Relaxed structures: Pm-3n Nb3Au(111) on R-3m NiBr2(0001)

1 cell of Nb3Au(111) on 4 of NiBr2(0001), with [01-1] along [11-20]; the film is strained by −1.0% and −1.0% in the plane and +1.5% along its normal. The learned potential PET-MAD placed the film on the substrate, for up to three pairs of terminations. DFT then relaxed up to 6 Å on each side of the interface, with the rest of the substrate held and the rest of the film rigid, and the same atoms of each slab alone.

The interface (8 Au, 24 Br, 24 Nb and 12 Ni atoms), relaxed in r2SCAN+rVV10:
68
Lattice="7.2858 0 0 -3.6429 6.3097 0 0 0 43.2" pbc="T T F"
Br 0 0 7.217
Br 3.643 0 7.217
Br -1.821 3.155 7.217
Br 1.821 3.155 7.217
Ni 1.821 1.052 8.636
Ni 5.464 1.052 8.636
Ni 0 4.206 8.636
Ni 3.643 4.206 8.636
Br 0 2.103 10.055
Br 3.643 2.103 10.055
Br -1.821 5.258 10.055
Br 1.821 5.258 10.055
Br 1.821 1.052 13.288
Br 5.464 1.052 13.288
Br 0 4.206 13.288
Br 3.643 4.206 13.288
Ni 0 2.103 14.707
Ni 3.643 2.103 14.707
Ni -1.821 5.258 14.707
Ni 1.821 5.258 14.707
Br 0 0 16.126
Br 3.643 0 16.126
Br -1.821 3.155 16.126
Br 1.821 3.155 16.126
Br 3.676 2.093 19.399
Br 1.795 5.237 19.399
Br -1.825 5.294 19.4
Br 0.001 2.102 19.511
Ni 3.644 0.003 20.764
Ni 1.88 3.156 20.794
Ni 5.434 3.205 20.793
Ni 3.616 6.258 20.794
Br 5.468 0.98 22.314
Br 1.886 1.092 22.316
Br -0.064 4.242 22.314
Br 3.644 4.206 22.282
Nb 5.309 0.28 24.923
Nb 2.582 1.286 24.926
Nb -0.571 4.734 24.924
Au 0.013 2.105 25.562
Nb 4.516 2.59 26.289
Nb 1.832 4.265 26.297
Nb -2.667 5.753 26.288
Au 0.012 6.307 27.211
Nb 6.402 0.525 27.812
Nb 1.822 2.109 27.815
Nb -0.903 3.666 27.822
Au 3.658 4.2 28.571
Nb 1.811 -0.001 29.362
Nb 4.581 1.589 29.362
Nb 0.937 4.699 29.358
Au 0.013 2.099 30.118
Nb 2.735 2.611 30.843
Nb -1.794 4.201 30.837
Nb 2.742 5.79 30.839
Au 0.015 6.3 31.645
Nb 0.931 0.557 32.436
Nb 5.503 2.074 32.432
Nb 0.887 3.661 32.437
Au 3.656 4.203 32.981
Nb 2.813 1.683 33.89
Nb -1.03 4.726 33.89
Nb 1.893 6.191 33.89
Au 0.014 2.094 34.728
Nb 4.647 2.77 35.261
Nb 1.919 4.057 35.259
Nb -2.898 5.768 35.263
Au 0.008 6.299 35.945

The strained slab of Pm-3n Nb3Au(111) alone (8 Au and 24 Nb atoms), relaxed in r2SCAN+rVV10:
32
Lattice="7.2858 0 0 -3.6429 6.3097 0 0 0 24" pbc="T T F"
Nb 5.319 0.219 6.528
Nb 2.638 1.323 6.532
Nb -0.624 4.76 6.53
Au 0.016 2.103 6.956
Nb 4.513 2.586 7.793
Nb 1.831 4.273 7.801
Nb -2.654 5.75 7.796
Au 0.016 6.306 8.795
Nb 6.41 0.549 9.272
Nb 1.804 2.103 9.271
Nb -0.882 3.649 9.278
Au 3.661 4.201 10.09
Nb 1.799 0.009 10.891
Nb 4.599 1.6 10.892
Nb 0.94 4.686 10.888
Au 0.018 2.1 11.63
Nb -1.79 4.202 12.349
Nb 2.74 2.612 12.355
Nb 2.747 5.792 12.351
Au 0.02 6.301 13.157
Nb 0.936 0.559 13.948
Nb 5.507 2.076 13.944
Nb 0.891 3.663 13.948
Au 3.661 4.205 14.493
Nb 2.818 1.685 15.402
Nb -1.025 4.728 15.402
Nb 1.898 6.192 15.402
Au 0.019 2.095 16.24
Nb 4.652 2.771 16.773
Nb 1.923 4.059 16.771
Nb -2.893 5.77 16.775
Au 0.013 6.301 17.457

The interface (8 Au, 24 Br, 24 Nb and 12 Ni atoms), relaxed in r2SCAN+rVV10:
68
Lattice="7.2858 0 0 -3.6429 6.3097 0 0 0 43.2" pbc="T T F"
Br 0 0 7.354
Br 3.643 0 7.354
Br -1.821 3.155 7.354
Br 1.821 3.155 7.354
Ni 1.821 1.052 8.772
Ni 5.464 1.052 8.772
Ni 0 4.206 8.772
Ni 3.643 4.206 8.772
Br 0 2.103 10.191
Br 3.643 2.103 10.191
Br -1.821 5.258 10.191
Br 1.821 5.258 10.191
Br 1.821 1.052 13.425
Br 5.464 1.052 13.425
Br 0 4.206 13.425
Br 3.643 4.206 13.425
Ni 0 2.103 14.844
Ni 3.643 2.103 14.844
Ni -1.821 5.258 14.844
Ni 1.821 5.258 14.844
Br 0 0 16.262
Br 3.643 0 16.262
Br -1.821 3.155 16.262
Br 1.821 3.155 16.262
Br 3.565 2.074 19.595
Br 0.034 2.196 19.593
Br 1.902 5.195 19.595
Br -1.81 5.257 19.681
Ni 0.035 0.054 20.924
Ni 5.418 3.148 20.924
Ni 0.046 6.261 20.928
Ni 1.833 3.155 21.058
Br 5.477 1.052 22.209
Br 1.718 1.081 22.627
Br 3.689 4.088 22.628
Br 0.101 4.291 22.629
Au 5.498 1.053 24.789
Nb 1.243 1.586 25.287
Nb 3.507 3.416 25.286
Nb 0.793 4.466 25.285
Au -1.792 5.259 26.011
Nb 3.618 1.15 26.767
Nb -0.77 2.628 26.771
Nb 2.707 5.69 26.768
Au 1.85 3.157 27.594
Nb 4.597 3.683 28.245
Nb 0.021 5.269 28.247
Nb 0.939 0.517 28.252
Au 5.495 1.05 29.011
Nb 2.763 1.569 29.792
Nb 0.029 3.161 29.799
Nb 2.77 4.73 29.797
Au -1.791 5.258 30.557
Nb 0.059 1.042 31.267
Nb 4.58 2.655 31.269
Nb 0.919 5.76 31.274
Au 1.854 3.15 32.075
Nb 2.719 0.507 32.888
Nb -0.87 3.726 32.887
Nb 3.705 5.226 32.884
Au 5.498 1.053 33.371
Nb 0.853 1.64 34.38
Nb 3.655 3.045 34.379
Nb 1.043 4.778 34.379
Au -1.79 5.255 35.208
Nb 3.809 0.886 35.634
Nb -1.097 2.589 35.639
Nb 2.837 5.984 35.639

The strained slab of Pm-3n Nb3Au(111) alone (8 Au and 24 Nb atoms), relaxed in r2SCAN+rVV10:
32
Lattice="7.2858 0 0 -3.6429 6.3097 0 0 0 24" pbc="T T F"
Au 5.509 1.054 6.525
Nb 1.163 1.597 7.224
Nb 3.558 3.331 7.221
Nb 0.862 4.538 7.223
Au -1.781 5.258 7.731
Nb 3.624 1.125 8.575
Nb -0.777 2.643 8.582
Nb 2.74 5.696 8.576
Au 1.864 3.155 9.49
Nb 0.967 0.494 10.031
Nb 4.618 3.71 10.028
Nb 0.007 5.262 10.027
Au 5.506 1.05 10.834
Nb 2.779 1.553 11.628
Nb 0.022 3.162 11.632
Nb 2.79 4.742 11.633
Au -1.779 5.257 12.376
Nb 0.071 1.041 13.086
Nb 4.592 2.654 13.088
Nb 0.931 5.759 13.093
Au 1.866 3.149 13.894
Nb 2.731 0.506 14.707
Nb -0.858 3.725 14.706
Nb 3.717 5.225 14.703
Au 5.511 1.052 15.19
Nb 0.866 1.639 16.199
Nb 3.667 3.044 16.198
Nb 1.055 4.777 16.198
Au -1.777 5.253 17.027
Nb 3.821 0.885 17.453
Nb -1.085 2.588 17.458
Nb 2.849 5.983 17.458
